Relaxed structures: Pm-3m SrHg(111) on P63/mmc Ru(0001)

3 cells of SrHg(111) on 13 of Ru(0001), with [11-2] along [7-5-20]; the film is strained by +0.6% and +0.6% in the plane and −0.1% along its normal. The learned potential PET-MAD placed the film on the substrate, for up to three pairs of terminations. DFT then relaxed up to 6 Å on each side of the interface, with the rest of the substrate held and the rest of the film rigid, and the same atoms of each slab alone.

The interface (18 Hg, 78 Ru and 18 Sr atoms), relaxed in r2SCAN+rVV10:
114
Lattice="-2.6992 9.3502 0 -6.7479 -7.0126 0 0 0 38.4" pbc="T T F"
Ru -6.747 -5.455 6.645
Ru -5.397 -3.118 6.645
Ru -6.747 -0.78 6.645
Ru -4.048 -0.78 6.645
Ru -1.349 -0.78 6.645
Ru -8.097 1.557 6.645
Ru -5.397 1.557 6.645
Ru -2.698 1.557 6.645
Ru -6.747 3.895 6.645
Ru -4.048 3.895 6.645
Ru -1.349 3.895 6.645
Ru -5.397 6.232 6.645
Ru -2.698 6.232 6.645
Ru -6.748 -3.896 8.697
Ru -4.049 -3.896 8.697
Ru -8.097 -1.558 8.697
Ru -5.398 -1.558 8.697
Ru -2.699 -1.558 8.697
Ru -6.748 0.78 8.697
Ru -4.049 0.78 8.697
Ru -1.349 0.78 8.697
Ru -8.097 3.117 8.697
Ru -5.398 3.117 8.697
Ru -2.699 3.117 8.697
Ru -4.049 5.455 8.697
Ru -2.699 7.792 8.697
Ru -6.749 -5.455 10.849
Ru -5.399 -3.118 10.849
Ru -6.749 -0.78 10.849
Ru -4.049 -0.78 10.849
Ru -1.35 -0.78 10.849
Ru -8.098 1.557 10.849
Ru -5.399 1.557 10.849
Ru -2.7 1.557 10.849
Ru -6.749 3.895 10.849
Ru -4.049 3.895 10.849
Ru -1.35 3.895 10.849
Ru -5.399 6.232 10.849
Ru -2.7 6.232 10.849
Ru -6.746 -3.891 13.003
Ru -4.051 -3.885 13.001
Ru -5.396 -1.552 13.003
Ru -8.095 -1.549 12.999
Ru -2.701 -1.548 12.999
Ru -6.755 0.792 13.005
Ru -4.042 0.791 12.999
Ru -1.346 0.796 13.004
Ru -8.104 3.127 13.004
Ru -5.398 3.125 13.001
Ru -2.696 3.121 13.002
Ru -4.047 5.465 12.997
Ru -2.697 7.805 13.005
Ru -6.747 -5.457 15.138
Ru -5.4 -3.116 15.13
Ru -6.744 -0.778 15.11
Ru -4.053 -0.776 15.112
Ru -1.36 -0.767 15.121
Ru -5.392 1.549 15.105
Ru -8.095 1.561 15.135
Ru -2.699 1.551 15.135
Ru -6.756 3.879 15.119
Ru -4.044 3.905 15.107
Ru -1.335 3.893 15.127
Ru -5.392 6.224 15.109
Ru -2.704 6.23 15.111
Ru -2.703 -1.584 17.144
Ru -8.112 -1.533 17.147
Ru -5.367 3.116 17.138
Ru -6.721 -3.88 17.212
Ru -4.002 -3.921 17.152
Ru -5.408 -1.539 17.202
Ru -6.707 0.781 17.197
Ru -4.057 0.756 17.202
Ru -1.358 0.796 17.216
Ru -8.093 3.097 17.215
Ru -2.696 3.171 17.159
Ru -4.045 5.452 17.198
Ru -2.742 7.78 17.159
Hg -4.697 -2.917 19.573
Hg -8.212 0.873 19.57
Hg -3.104 1.976 19.569
Hg -6.693 -5.475 19.706
Hg -5.359 0.003 19.781
Sr -7.923 -2.362 20.115
Sr -2.022 -1.09 20.119
Sr -6.075 3.407 20.095
Hg -3.98 5.439 21.792
Sr -4.57 -3.089 22.729
Sr -8.416 0.856 22.735
Sr -3.101 2.206 22.735
Hg -7.668 -2.34 23.811
Hg -2.159 -0.853 23.82
Hg -6.194 3.153 23.823
Sr -6.716 -5.465 24.983
Sr -5.367 -0.01 24.983
Sr -4.017 5.444 24.983
Hg -4.467 -3.127 26.122
Hg -8.516 0.769 26.122
Hg -3.117 2.327 26.122
Sr -7.613 -2.349 27.248
Sr -2.214 -0.79 27.248
Sr -6.263 3.106 27.248
Hg -6.713 -5.463 28.428
Hg -5.363 -0.008 28.428
Hg -4.014 5.446 28.428
Sr -4.461 -3.127 29.49
Sr -8.51 0.769 29.49
Sr -3.112 2.328 29.49
Hg -7.61 -2.347 30.667
Hg -2.212 -0.789 30.667
Hg -6.261 3.107 30.667
Sr -6.709 -5.462 31.813
Sr -5.359 -0.008 31.813
Sr -4.01 5.446 31.813

The strained slab of Pm-3m SrHg(111) alone (18 Hg and 18 Sr atoms), relaxed in r2SCAN+rVV10:
36
Lattice="-2.6992 9.3502 0 -6.7479 -7.0126 0 0 0 25.6" pbc="T T F"
Hg -4.403 -3.13 6.851
Hg -8.452 0.766 6.851
Hg -3.054 2.325 6.851
Sr -7.547 -2.352 7.52
Sr -2.148 -0.793 7.52
Sr -6.197 3.103 7.52
Hg -6.625 -5.474 8.587
Hg -5.276 -0.019 8.587
Hg -3.926 5.435 8.587
Sr -4.394 -3.132 9.942
Sr -8.443 0.764 9.942
Sr -3.044 2.322 9.942
Hg -7.562 -2.348 10.911
Hg -2.164 -0.79 10.911
Hg -6.213 3.106 10.911
Sr -6.657 -5.466 12.106
Sr -5.307 -0.012 12.106
Sr -3.958 5.443 12.106
Hg -4.407 -3.128 13.245
Hg -8.456 0.768 13.245
Hg -3.058 2.326 13.245
Sr -7.553 -2.35 14.37
Sr -2.155 -0.792 14.37
Sr -6.204 3.104 14.37
Hg -6.653 -5.464 15.55
Hg -5.304 -0.01 15.55
Hg -3.954 5.445 15.55
Sr -4.402 -3.128 16.612
Sr -8.451 0.768 16.612
Sr -3.052 2.327 16.612
Hg -7.551 -2.348 17.79
Hg -2.153 -0.79 17.79
Hg -6.201 3.106 17.79
Sr -6.649 -5.463 18.935
Sr -5.3 -0.009 18.935
Sr -3.95 5.445 18.935

The interface (18 Hg, 78 Ru and 18 Sr atoms), relaxed in r2SCAN+rVV10:
114
Lattice="-2.6992 9.3502 0 -6.7479 -7.0126 0 0 0 38.4" pbc="T T F"
Ru -6.747 -5.455 6.866
Ru -5.397 -3.118 6.866
Ru -6.747 -0.78 6.866
Ru -4.048 -0.78 6.866
Ru -1.349 -0.78 6.866
Ru -8.097 1.557 6.866
Ru -5.397 1.557 6.866
Ru -2.698 1.557 6.866
Ru -6.747 3.895 6.866
Ru -4.048 3.895 6.866
Ru -1.349 3.895 6.866
Ru -5.397 6.232 6.866
Ru -2.698 6.232 6.866
Ru -6.748 -3.896 8.918
Ru -4.049 -3.896 8.918
Ru -8.097 -1.558 8.918
Ru -5.398 -1.558 8.918
Ru -2.699 -1.558 8.918
Ru -6.748 0.78 8.918
Ru -4.049 0.78 8.918
Ru -1.349 0.78 8.918
Ru -8.097 3.117 8.918
Ru -5.398 3.117 8.918
Ru -2.699 3.117 8.918
Ru -4.049 5.455 8.918
Ru -2.699 7.792 8.918
Ru -6.749 -5.455 11.069
Ru -5.399 -3.118 11.069
Ru -6.749 -0.78 11.069
Ru -4.049 -0.78 11.069
Ru -1.35 -0.78 11.069
Ru -8.098 1.557 11.069
Ru -5.399 1.557 11.069
Ru -2.7 1.557 11.069
Ru -6.749 3.895 11.069
Ru -4.049 3.895 11.069
Ru -1.35 3.895 11.069
Ru -5.399 6.232 11.069
Ru -2.7 6.232 11.069
Ru -6.745 -3.891 13.226
Ru -4.053 -3.886 13.228
Ru -2.705 -1.554 13.22
Ru -8.091 -1.547 13.221
Ru -5.4 -1.55 13.226
Ru -6.739 0.786 13.216
Ru -4.051 0.792 13.226
Ru -1.35 0.797 13.216
Ru -8.109 3.135 13.221
Ru -5.396 3.12 13.225
Ru -2.707 3.123 13.228
Ru -4.053 5.458 13.212
Ru -2.7 7.8 13.225
Ru -6.75 -0.763 15.345
Ru -4.045 -0.786 15.335
Ru -1.373 -0.761 15.316
Ru -8.07 1.57 15.321
Ru -6.757 3.887 15.328
Ru -1.346 3.902 15.328
Ru -5.382 6.227 15.338
Ru -2.707 6.204 15.321
Ru -6.764 -5.462 15.354
Ru -5.405 -3.118 15.366
Ru -5.398 1.55 15.352
Ru -2.693 1.558 15.353
Ru -4.058 3.897 15.351
Ru -2.7 7.797 17.274
Ru -6.798 -3.917 17.407
Ru -3.986 -3.927 17.374
Ru -2.686 -1.594 17.412
Ru -8.069 -1.524 17.408
Ru -5.401 -1.503 17.393
Ru -4.034 0.719 17.398
Ru -8.131 3.128 17.415
Ru -5.457 3.133 17.403
Ru -2.646 3.157 17.39
Ru -4.031 5.437 17.441
Ru -6.742 0.804 17.453
Ru -1.374 0.767 17.458
Sr -5.252 -3.165 19.89
Sr -3.984 2.334 19.903
Hg -1.7 4.519 19.948
Sr -2.633 7.699 19.892
Hg -3.09 -0.695 19.969
Hg -7.058 3.031 19.954
Sr -6.215 -0.067 21.505
Sr -0.791 1.505 21.489
Sr -4.86 5.406 21.574
Hg -5.306 -3.171 22.998
Hg -3.966 2.285 23.007
Hg -2.606 7.731 22.994
Sr -3.07 -0.823 23.77
Sr -7.124 3.053 23.77
Sr -1.716 4.611 23.776
Hg -6.225 -0.054 24.988
Hg -0.827 1.504 24.988
Hg -4.875 5.4 24.988
Sr -5.325 -3.171 26.127
Sr -3.976 2.283 26.127
Sr -2.626 7.737 26.127
Hg -3.076 -0.83 27.287
Hg -7.125 3.066 27.287
Hg -1.726 4.624 27.287
Sr -6.222 -0.053 28.332
Sr -0.824 1.505 28.332
Sr -4.873 5.401 28.332
Hg -5.321 -3.168 29.565
Hg -3.971 2.286 29.565
Hg -2.622 7.741 29.565
Sr -3.069 -0.83 30.694
Sr -7.117 3.066 30.694
Sr -1.719 4.624 30.694
Hg -6.22 -0.05 31.563
Hg -0.822 1.508 31.563
Hg -4.87 5.404 31.563

The strained slab of Pm-3m SrHg(111) alone (18 Hg and 18 Sr atoms), relaxed in r2SCAN+rVV10:
36
Lattice="-2.6992 9.3502 0 -6.7479 -7.0126 0 0 0 25.6" pbc="T T F"
Sr -5.32 -3.166 6.669
Sr -3.97 2.288 6.669
Sr -2.621 7.743 6.669
Hg -3.071 -0.832 7.817
Hg -7.12 3.064 7.817
Hg -1.722 4.622 7.817
Sr -6.217 -0.05 8.988
Sr -0.819 1.508 8.988
Sr -4.867 5.404 8.988
Hg -5.319 -3.166 10.056
Hg -3.97 2.288 10.056
Hg -2.62 7.742 10.056
Sr -3.068 -0.83 11.235
Sr -7.117 3.066 11.235
Sr -1.718 4.625 11.235
Hg -6.218 -0.049 12.357
Hg -0.82 1.509 12.357
Hg -4.869 5.405 12.357
Sr -5.318 -3.166 13.496
Sr -3.969 2.288 13.496
Sr -2.619 7.743 13.496
Hg -3.069 -0.825 14.656
Hg -7.118 3.071 14.656
Hg -1.72 4.63 14.656
Sr -6.216 -0.048 15.701
Sr -0.817 1.511 15.701
Sr -4.866 5.407 15.701
Hg -5.314 -3.163 16.934
Hg -3.964 2.292 16.934
Hg -2.615 7.746 16.934
Sr -3.062 -0.825 18.063
Sr -7.111 3.071 18.063
Sr -1.712 4.63 18.063
Hg -6.213 -0.045 18.931
Hg -0.815 1.514 18.931
Hg -4.864 5.409 18.931
